Relaxed structures from a DFT study of these cases:
- W in place of one Si atom in the top plane of the Mo/Si-terminated tetragonal MoSi2(110) surface
- W in place of one Si atom 2.3 Å below the Mo/Si-terminated tetragonal MoSi2(110) surface
- W in place of one Si atom 4.5 Å below the Mo/Si-terminated tetragonal MoSi2(110) surface

They can include metastable forms, forms that only their symmetry keeps from distorting, and reference structures, such as a clean host or a free molecule. Many lattices were held, and may come from another functional. Learned potentials proposed many of the starting structures, and made any amorphous part.

A slab (18 Mo, 35 Si and 1 W atoms), relaxed in rev-vdW-DF2 with the first 18 atoms held:
54
Lattice="7.8727 0 0 -3.9298 6.8142 0 0 0 24.9" pbc="T T F"
Si -0.647 1.121 5.5
Mo 1.969 1.136 5.5
Si 4.585 1.15 5.5
Mo -1.965 3.407 5.5
Si 0.651 3.421 5.5
Si 3.292 3.393 5.5
Si -3.283 5.693 5.5
Si -0.642 5.664 5.5
Mo 1.974 5.678 5.5
Mo 0 0 7.773
Si 2.616 0.014 7.773
Si -1.318 2.286 7.773
Si 1.322 2.257 7.773
Mo 3.938 2.271 7.773
Si -2.612 4.529 7.773
Mo 0.004 4.543 7.773
Si 2.62 4.557 7.773
Si 1.327 6.8 7.773
Si -0.648 1.123 10.049
Mo 1.971 1.136 10.037
Mo -1.965 3.407 10.034
Si 3.291 3.396 10.048
Si -0.645 5.667 10.048
Mo 1.973 5.677 10.037
Si 4.587 1.146 10.051
Si 0.654 3.418 10.051
Si -3.28 5.688 10.051
Si 2.62 0.007 12.321
Si -1.318 2.285 12.31
Si 1.317 2.262 12.326
Mo 3.945 2.275 12.306
Si -2.615 4.534 12.332
Mo -0.002 4.539 12.306
Si 2.625 4.551 12.321
Mo -3.929 6.813 12.303
Si 1.326 6.807 12.326
Mo 1.955 1.137 14.546
Mo 1.98 5.692 14.546
Si -0.658 1.142 14.602
Si 4.58 1.139 14.6
Mo -1.977 3.428 14.616
Si 0.664 3.421 14.599
Si 3.272 3.403 14.624
Si -3.286 5.698 14.626
Si -0.64 5.687 14.624
Mo 3.925 2.27 16.748
Mo 0.013 4.554 16.747
Mo -0.014 0.024 16.759
Si 1.326 2.26 16.865
Si 1.323 6.799 16.865
Si 2.592 0.019 16.964
Si -1.332 2.31 17.013
W -2.615 4.535 16.995
Si 2.628 4.58 16.964

A slab (18 Mo, 35 Si and 1 W atoms), relaxed in rev-vdW-DF2 with the first 18 atoms held:
54
Lattice="7.8727 0 0 -3.9298 6.8142 0 0 0 24.9" pbc="T T F"
Si -0.647 1.121 5.5
Mo 1.969 1.136 5.5
Si 4.585 1.15 5.5
Mo -1.965 3.407 5.5
Si 0.651 3.421 5.5
Si 3.292 3.393 5.5
Si -3.283 5.693 5.5
Si -0.642 5.664 5.5
Mo 1.974 5.678 5.5
Mo 0 0 7.773
Si 2.616 0.014 7.773
Si -1.318 2.286 7.773
Si 1.322 2.257 7.773
Mo 3.938 2.271 7.773
Si -2.612 4.529 7.773
Mo 0.004 4.543 7.773
Si 2.62 4.557 7.773
Si 1.327 6.8 7.773
Mo 1.97 1.135 10.044
Si 4.587 1.146 10.048
Si 7.222 1.123 10.042
Mo -1.963 3.406 10.034
Si 0.652 3.42 10.05
Si 3.292 3.397 10.042
Si -3.28 5.689 10.048
Mo 1.974 5.676 10.034
Si -0.644 5.668 10.055
Si 2.624 0 12.347
Mo 7.866 0.001 12.3
Si -1.309 2.272 12.309
Si 1.321 2.259 12.324
Mo 3.941 2.278 12.3
Si -2.609 4.541 12.321
Mo 0.006 4.54 12.32
Si 2.628 4.543 12.309
Si 1.315 6.804 12.321
Si 7.215 1.114 14.626
Mo 1.959 1.153 14.593
Si 4.601 1.16 14.596
Si 0.655 3.414 14.611
Si 3.304 3.399 14.626
Mo 5.914 3.382 14.551
Mo 1.992 5.66 14.551
Si 4.574 5.684 14.596
W -0.66 5.695 14.86
Mo 3.975 2.265 16.757
Mo 3.93 6.779 16.757
Si 1.34 2.227 16.897
Si 6.533 2.242 16.92
Si -2.581 4.513 16.933
Mo 0.022 4.512 16.877
Si 2.668 4.554 16.92
Si 1.325 6.765 16.932
Si 2.579 0.079 17.154

A slab (18 Mo, 35 Si and 1 W atoms), relaxed in rev-vdW-DF2 with the first 18 atoms held:
54
Lattice="7.8727 0 0 -3.9298 6.8142 0 0 0 24.9" pbc="T T F"
Si -0.647 1.121 5.5
Mo 1.969 1.136 5.5
Si 4.585 1.15 5.5
Mo -1.965 3.407 5.5
Si 0.651 3.421 5.5
Si 3.292 3.393 5.5
Si -3.283 5.693 5.5
Si -0.642 5.664 5.5
Mo 1.974 5.678 5.5
Mo 0 0 7.773
Si 2.616 0.014 7.773
Si -1.318 2.286 7.773
Si 1.322 2.257 7.773
Mo 3.938 2.271 7.773
Si -2.612 4.529 7.773
Mo 0.004 4.543 7.773
Si 2.62 4.557 7.773
Si 1.327 6.8 7.773
Mo 1.962 1.138 10.036
Si 7.217 1.126 10.04
Mo -1.963 3.414 10.036
Si 0.656 3.412 10.041
Si 3.292 3.392 10.042
Si -3.277 5.684 10.041
Si -0.641 5.674 10.04
Si 4.595 1.134 10.073
Mo 1.972 5.681 10.061
Si 2.602 0.01 12.303
Si -1.307 2.296 12.303
Si 1.32 2.261 12.349
Mo 3.935 2.278 12.327
Si -2.614 4.533 12.349
Mo 0.004 4.526 12.307
Si 2.634 4.534 12.333
Mo -3.914 6.807 12.307
W 5.246 0.005 12.568
Si -0.637 1.117 14.642
Mo 1.957 1.116 14.578
Mo -1.942 3.407 14.578
Si -0.644 5.654 14.642
Si 0.66 3.383 14.666
Si 3.302 3.375 14.674
Mo 2.013 5.611 14.666
Si -3.254 5.666 14.666
Si 4.568 1.18 14.764
Mo 3.94 2.27 16.819
Mo 0.022 4.537 16.779
Mo 3.94 6.796 16.779
Si 2.6 0.023 16.944
Si 1.327 2.221 16.948
Si -1.317 2.304 16.944
Si -2.583 4.507 16.947
Si 2.619 4.559 17.027
Si 1.349 6.762 16.994
